Relaxed surfaces of CaHf3N4 (Cmmm)

Miller indices refer to the conventional cell with roughly a = 9.2 Å, b = 6.5 Å, c = 3.2 Å. A slab's termination, or an adsorbate's site, needn't be the most stable one. Unless it was free, the lattice is the bulk crystal's, which may come from another functional.

A (021) slab with CaHfN4 beyond the crystal's formula (Ca10Hf28N40), relaxed in r2SCAN:
78
Lattice="9.1694 0 0 0 9.1864 0 0 0 24.3801" pbc="T T F"
Ca 4.692 0.082 7.304
Ca 9.066 4.427 7.325
N 4.298 2.441 7.416
N 0.03 6.933 7.505
N 4.568 6.77 7.635
N 0.192 2.088 7.699
Hf 4.59 4.471 7.661
N 2.324 4.61 7.704
Hf 2.259 6.85 7.737
N 2.219 9.103 7.674
Hf 9.113 9.157 7.696
Hf 2.293 2.198 7.772
N 6.74 4.728 7.782
Hf 6.86 6.826 7.771
N 7.001 8.925 7.784
N 9.154 0.014 9.776
Ca 4.653 2.205 9.834
Hf 9.104 2.229 9.843
N 4.568 4.584 9.757
N 2.336 6.81 9.833
N 2.245 2.232 9.899
Hf 6.901 4.426 9.859
N 9.142 4.411 9.941
Hf 2.252 4.507 9.893
Hf 4.577 6.845 9.888
N 6.796 6.809 9.891
Ca 9.147 6.795 9.916
N 4.595 9.043 9.92
Hf 2.366 9.118 9.921
Hf 6.833 9.174 9.889
N 6.974 2.222 10.059
N 0.034 2.28 12.087
Hf 2.315 6.809 12.118
N 4.586 6.86 12.111
Hf 2.322 2.171 12.168
Hf 0 4.487 12.19
N 2.218 4.482 12.199
Ca 4.585 4.487 12.19
N 6.952 4.493 12.181
Hf 6.848 6.804 12.212
Ca 0 9.081 12.19
N 2.347 9.08 12.211
Hf 4.585 9.081 12.19
N 6.822 9.081 12.169
N 4.583 2.115 12.269
Hf 6.855 2.166 12.262
N 9.136 6.694 12.293
N 2.195 6.753 14.321
N 0.028 4.564 14.439
Hf 4.593 2.13 14.493
Ca 0.023 2.18 14.464
N 2.373 2.166 14.489
N 6.834 2.165 14.547
Hf 2.268 4.549 14.521
Hf 6.918 4.468 14.487
Hf 0.065 6.746 14.537
N 6.925 6.743 14.481
Ca 4.517 6.77 14.546
Hf 2.336 8.987 14.491
Hf 6.804 9.043 14.459
N 4.574 9.119 14.46
N 4.602 4.391 14.623
N 0.015 8.961 14.605
N 2.169 0.05 16.596
Hf 2.309 2.149 16.609
Hf 6.911 2.125 16.643
N 2.429 4.247 16.598
Hf 6.876 6.777 16.608
N 4.601 2.205 16.745
N 6.846 4.365 16.676
Hf 4.58 4.504 16.719
N 8.978 6.887 16.681
Hf 0.056 9.005 16.684
N 6.951 9.059 16.707
N 9.14 2.042 16.876
N 4.872 6.534 16.964
Ca 0.103 4.547 17.055
Ca 4.477 8.893 17.076

A (021) slab with CaHf3N2 beyond the crystal's formula (Ca10Hf30N38), relaxed in r2SCAN:
78
Lattice="9.1694 0 0 0 9.1864 0 0 0 24.3801" pbc="T T F"
Ca 4.585 9.1 7.321
Ca 0 4.589 7.367
N 0 6.945 7.502
N 0 2.16 7.624
N 2.391 4.472 7.639
N 6.778 4.472 7.639
N 4.585 6.728 7.591
N 2.199 9.155 7.641
N 6.97 9.155 7.641
Hf 4.585 4.618 7.685
Hf 0 9.071 7.727
Hf 2.127 2.225 7.76
Hf 7.042 2.225 7.76
Hf 2.278 6.849 7.776
Hf 6.892 6.849 7.776
N 0 0.004 9.792
N 4.585 4.606 9.765
Hf 0 2.24 9.923
N 2.233 2.213 9.901
Ca 4.585 2.215 9.921
N 6.937 2.213 9.901
Hf 2.256 4.518 9.891
Hf 6.913 4.518 9.891
Ca 0 6.794 9.926
N 2.345 6.809 9.907
Hf 4.585 6.84 9.889
N 6.825 6.809 9.907
N 4.585 9.042 9.936
Hf 2.362 9.092 9.898
Hf 6.808 9.092 9.898
N 0 4.432 9.952
N 0 2.279 12.11
N 4.585 6.868 12.117
Hf 2.304 2.191 12.203
Hf 6.865 2.191 12.203
Hf 0 4.487 12.19
N 2.221 4.487 12.19
Ca 4.585 4.487 12.19
N 6.948 4.487 12.19
Hf 2.304 6.784 12.177
Hf 6.865 6.784 12.177
Ca 0 9.081 12.19
N 2.355 9.081 12.19
Hf 4.585 9.081 12.19
N 6.814 9.081 12.19
N 4.585 2.107 12.263
N 0 6.696 12.27
N 0 4.543 14.428
N 4.585 9.119 14.445
Hf 4.585 2.135 14.491
Ca 0 2.181 14.454
N 2.345 2.166 14.473
N 6.825 2.166 14.473
Hf 2.256 4.457 14.489
Hf 6.913 4.457 14.489
Hf 0 6.735 14.457
N 2.233 6.762 14.479
Ca 4.585 6.76 14.46
N 6.937 6.762 14.479
Hf 2.362 9.069 14.482
Hf 6.808 9.069 14.482
N 4.585 4.369 14.616
N 0 8.971 14.589
Hf 2.278 2.126 16.604
Hf 6.892 2.126 16.604
Hf 2.127 6.75 16.62
Hf 7.042 6.75 16.62
Hf 4.585 4.357 16.695
N 2.391 4.502 16.742
N 6.778 4.502 16.742
N 2.199 9.006 16.739
N 6.97 9.006 16.739
Hf 0 9.091 16.653
N 4.585 2.246 16.789
N 0 6.815 16.757
N 0 2.03 16.878
Ca 0 4.386 17.013
Ca 4.585 9.062 17.059

A (021) slab with Ca5HfN2 beyond the crystal's formula (Ca14Hf28N38), relaxed in r2SCAN:
80
Lattice="9.1694 0 0 0 9.1864 0 0 0 28.7987" pbc="T T F"
Ca 4.523 4.365 7.275
Ca 0.007 2.278 9.569
Ca 4.575 6.832 9.551
Ca 6.94 9.144 9.56
N 9.166 4.66 9.73
N 4.562 4.461 9.783
N 0.131 9.033 9.837
N 2.364 2.202 9.908
Hf 4.57 2.357 9.916
N 6.761 2.364 9.936
Hf 2.226 4.576 9.932
Hf 6.945 4.569 9.902
N 6.997 6.751 9.946
N 2.198 6.862 9.915
Hf 0.019 6.822 9.95
Hf 2.189 9.143 9.99
N 4.58 2.342 11.974
N 9.16 6.924 12.005
Hf 2.236 2.243 12.138
Hf 6.927 2.199 12.104
N 9.151 2.157 12.135
N 2.345 4.544 12.069
Hf 4.578 4.576 12.087
N 6.803 4.554 12.068
Hf 2.357 6.827 12.14
N 4.593 6.767 12.136
Hf 6.83 6.875 12.105
N 2.228 9.132 12.101
Ca 4.61 9.132 12.126
N 6.948 9.143 12.141
Hf 9.13 9.155 12.128
Ca 9.157 4.522 12.151
N 0.006 0.004 14.297
N 4.59 4.592 14.322
Hf 0 2.217 14.399
N 2.23 2.212 14.424
Ca 4.585 2.217 14.399
N 6.939 2.223 14.374
Hf 2.316 4.513 14.352
Hf 6.852 4.518 14.407
Ca 0 6.81 14.399
N 2.35 6.808 14.421
Hf 4.585 6.81 14.399
N 6.819 6.813 14.378
Hf 2.317 9.103 14.392
Hf 6.854 9.108 14.447
N 9.164 4.431 14.501
N 4.58 9.029 14.477
Ca 0.012 9.099 16.647
Hf 2.243 2.236 16.695
Hf 6.933 2.191 16.66
N 0.018 2.278 16.663
Hf 0.039 4.466 16.671
N 2.222 4.478 16.658
Ca 4.56 4.489 16.673
N 6.941 4.489 16.698
Hf 2.339 6.746 16.693
Hf 6.812 6.794 16.659
N 4.577 6.854 16.663
Hf 4.592 9.045 16.711
N 2.367 9.067 16.73
N 6.824 9.077 16.73
N 4.589 2.093 16.825
N 0.009 6.697 16.793
Hf 6.98 4.478 18.808
Hf 9.15 6.799 18.849
N 2.409 2.071 18.862
Hf 4.6 2.078 18.883
N 6.805 2.233 18.89
N 6.971 6.759 18.884
N 2.173 6.87 18.852
Hf 6.944 9.045 18.866
Hf 2.225 9.051 18.897
N 9.038 4.588 18.962
N 4.608 9.16 19.015
N 0.004 8.961 19.069
Ca 9.163 2.157 19.23
Ca 2.229 4.477 19.238
Ca 4.595 6.789 19.247
Ca 4.646 0.069 21.524

A (021) slab with Ca2 beyond the crystal's formula (Ca12Hf30N40), relaxed in r2SCAN:
82
Lattice="9.1694 0 0 0 9.1864 0 0 0 28.7987" pbc="T T F"
Ca 0 8.972 7.335
Ca 0 2.301 9.547
Ca 4.585 6.855 9.501
N 4.585 0.091 9.711
N 0 4.675 9.748
N 0 9.061 9.778
N 2.394 2.294 9.902
Hf 4.585 2.271 9.927
N 6.775 2.294 9.902
N 4.585 4.473 9.856
Hf 0 6.806 9.901
N 2.221 6.808 9.904
N 6.948 6.808 9.904
Hf 2.334 9.168 9.894
Hf 6.836 9.168 9.894
Hf 2.295 4.566 9.995
Hf 6.874 4.566 9.995
N 4.585 2.337 11.995
N 0 6.93 11.985
Hf 0 9.152 12.039
N 0 2.167 12.15
Hf 2.229 2.217 12.121
Hf 6.94 2.217 12.121
Ca 0 4.534 12.149
N 2.349 4.544 12.103
N 6.821 4.544 12.103
Hf 4.585 4.574 12.126
Hf 2.341 6.865 12.123
Hf 6.828 6.865 12.123
N 2.233 9.137 12.069
Ca 4.585 9.127 12.128
N 6.936 9.137 12.069
N 4.585 6.762 12.153
N 0 0.007 14.295
N 4.585 4.597 14.315
Hf 0 2.217 14.399
N 2.227 2.217 14.399
Ca 4.585 2.217 14.399
N 6.943 2.217 14.399
Hf 2.278 4.513 14.408
Hf 6.891 4.513 14.408
Ca 0 6.81 14.399
N 2.351 6.81 14.399
Hf 4.585 6.81 14.399
N 6.818 6.81 14.399
Hf 2.278 9.108 14.391
Hf 6.891 9.108 14.391
N 0 4.427 14.503
N 4.585 9.024 14.484
N 0 2.268 16.649
N 4.585 6.859 16.645
Ca 0 9.087 16.65
Hf 2.229 2.218 16.678
Hf 6.94 2.218 16.678
N 2.233 4.484 16.73
Ca 4.585 4.494 16.67
N 6.936 4.484 16.73
Hf 2.341 6.756 16.676
Hf 6.828 6.756 16.676
Hf 4.585 9.047 16.672
N 2.349 9.077 16.696
N 6.821 9.077 16.696
N 4.585 2.097 16.804
Hf 0 4.469 16.759
N 0 6.691 16.814
Hf 2.295 9.055 18.804
Hf 6.874 9.055 18.804
N 2.394 2.14 18.896
N 6.775 2.14 18.896
Hf 4.585 2.163 18.872
Hf 2.334 4.453 18.905
Hf 6.836 4.453 18.905
Hf 0 6.815 18.897
N 2.221 6.813 18.895
N 6.948 6.813 18.895
N 4.585 9.148 18.943
N 0 4.56 19.021
N 4.585 4.344 19.088
N 0 8.946 19.05
Ca 0 2.133 19.252
Ca 4.585 6.766 19.297
Ca 0 4.649 21.464
